Relaxed point defects in Tm5SiS5 (C2/m)

Each is one defect in a periodic cell, named by the atoms that it adds and removes. Nearby atoms may have rearranged, and its site needn't be the most stable one. Unless it was free, the lattice is the bulk crystal's, which may come from another functional.

One Tm vacancy (S30Si6Tm29), relaxed in r2SCAN:
65
Lattice="12.3219 0 -0.0112 8.6171 8.2009 -7.3864 -8.6171 8.2009 7.3864" pbc="T T T"
Tm 8.649 8.201 -7.382
Si 14.774 8.201 -7.381
S 18.444 8.201 -6.247
Tm 12.381 8.201 -5.971
S 9.902 8.201 -5
Tm 9.842 5.524 -4.866
Tm 16.016 8.201 -4.904
Tm 9.842 10.877 -4.866
S 13.702 8.201 -3.756
S 7.386 5.469 -3.692
S 7.386 10.932 -3.692
S 4.864 2.735 -2.454
S 10.989 5.388 -2.465
Tm 4.966 5.47 -2.473
Tm 4.966 10.932 -2.473
S 10.989 11.014 -2.465
S 4.864 13.666 -2.454
S 4.863 8.201 -2.436
Tm 2.41 2.725 -1.291
Tm 8.602 5.544 -1.313
Tm 2.343 8.201 -1.347
Tm 8.602 10.858 -1.313
Tm 2.41 13.676 -1.291
S 8.671 2.735 -1.163
S 2.525 5.46 -1.176
S 2.525 10.942 -1.176
S 8.671 13.667 -1.163
S 8.567 8.201 -1.082
Tm 12.3 5.492 -0.069
Si 12.266 8.201 -0.073
Tm 12.3 10.909 -0.069
Si 0.014 2.738 0.005
Tm 6.172 2.732 0.002
Si 6.163 5.459 0.005
Tm 6.142 8.201 0.027
Si 6.163 10.943 0.005
Si 0.014 13.663 0.005
Tm 6.172 13.67 0.002
S 3.651 2.735 1.171
S 9.804 5.464 1.169
S 3.617 8.201 1.157
S 9.804 10.938 1.169
S 3.651 13.666 1.171
Tm 9.935 2.737 1.281
Tm 3.751 5.467 1.292
Tm 9.911 8.201 1.256
Tm 3.751 10.935 1.292
Tm 9.935 13.665 1.281
S 1.308 5.458 2.442
Tm 1.163 8.201 2.421
S 1.308 10.944 2.442
S 7.493 2.744 2.451
Tm 7.367 5.468 2.48
S 7.464 8.201 2.485
Tm 7.367 10.934 2.48
S 7.493 13.658 2.451
S 4.941 5.483 3.686
S -1.241 8.201 3.693
S 4.941 10.919 3.686
Tm 2.491 5.46 4.897
Tm -3.653 8.201 4.917
S 2.366 8.201 4.891
Tm 2.491 10.942 4.897
Tm -0.06 8.201 6.08
S -6.069 8.201 6.23

One S vacancy (S29Si6Tm30), relaxed in r2SCAN:
65
Lattice="12.3219 0 -0.0112 8.6171 8.2009 -7.3864 -8.6171 8.2009 7.3864" pbc="T T T"
Si 14.73 8.201 -7.368
S 18.42 8.201 -6.231
Tm 12.309 8.201 -6.066
S 16.085 5.468 -4.933
Tm 15.972 8.201 -4.91
S 7.402 5.503 -3.701
S 13.558 8.201 -3.698
S 7.402 10.898 -3.701
S 4.859 2.735 -2.459
Tm 4.961 5.468 -2.479
S 11.017 5.471 -2.469
S 4.862 8.201 -2.463
Tm 11.134 8.201 -2.484
Tm 4.961 10.933 -2.479
S 11.017 10.93 -2.469
S 4.859 13.666 -2.459
Tm 2.404 2.73 -1.285
Tm 8.57 5.467 -1.294
Tm 2.409 8.201 -1.291
Tm 8.57 10.934 -1.294
Tm 2.404 13.671 -1.285
S 8.67 2.733 -1.183
S 2.521 5.466 -1.178
S 8.683 8.201 -1.194
S 2.521 10.936 -1.178
S 8.67 13.668 -1.183
Si 0.004 2.723 0.01
Tm 6.153 2.736 0.002
Si 6.165 5.468 -0.004
Tm 12.326 5.467 -0.016
Tm 6.157 8.201 -0.003
Si 12.315 8.201 -0.033
Si 6.165 10.933 -0.004
Tm 12.326 10.935 -0.016
Si 0.004 13.679 0.01
Tm 6.153 13.666 0.002
S 3.644 2.739 1.173
S 9.808 5.466 1.17
S 3.648 8.201 1.175
S 9.808 10.936 1.17
S 3.644 13.663 1.173
Tm 9.921 2.731 1.277
Tm 3.757 5.468 1.288
Tm 9.918 8.201 1.279
Tm 3.757 10.934 1.288
Tm 9.921 13.67 1.277
S 7.464 8.201 2.448
S 7.468 2.733 2.454
Tm 1.211 2.786 2.483
S 1.303 5.46 2.457
Tm 7.365 5.468 2.472
Tm 1.199 8.201 2.467
S 1.303 10.942 2.457
Tm 7.365 10.934 2.472
Tm 1.211 13.616 2.483
S 4.934 5.471 3.688
S -1.236 8.201 3.688
S 4.934 10.931 3.688
Tm 2.5 5.465 4.898
Tm -3.671 8.201 4.905
S 2.383 8.201 4.92
Tm 2.5 10.937 4.898
Tm -0.087 8.201 6.093
S -6.107 8.201 6.21
Tm 3.663 8.201 7.294
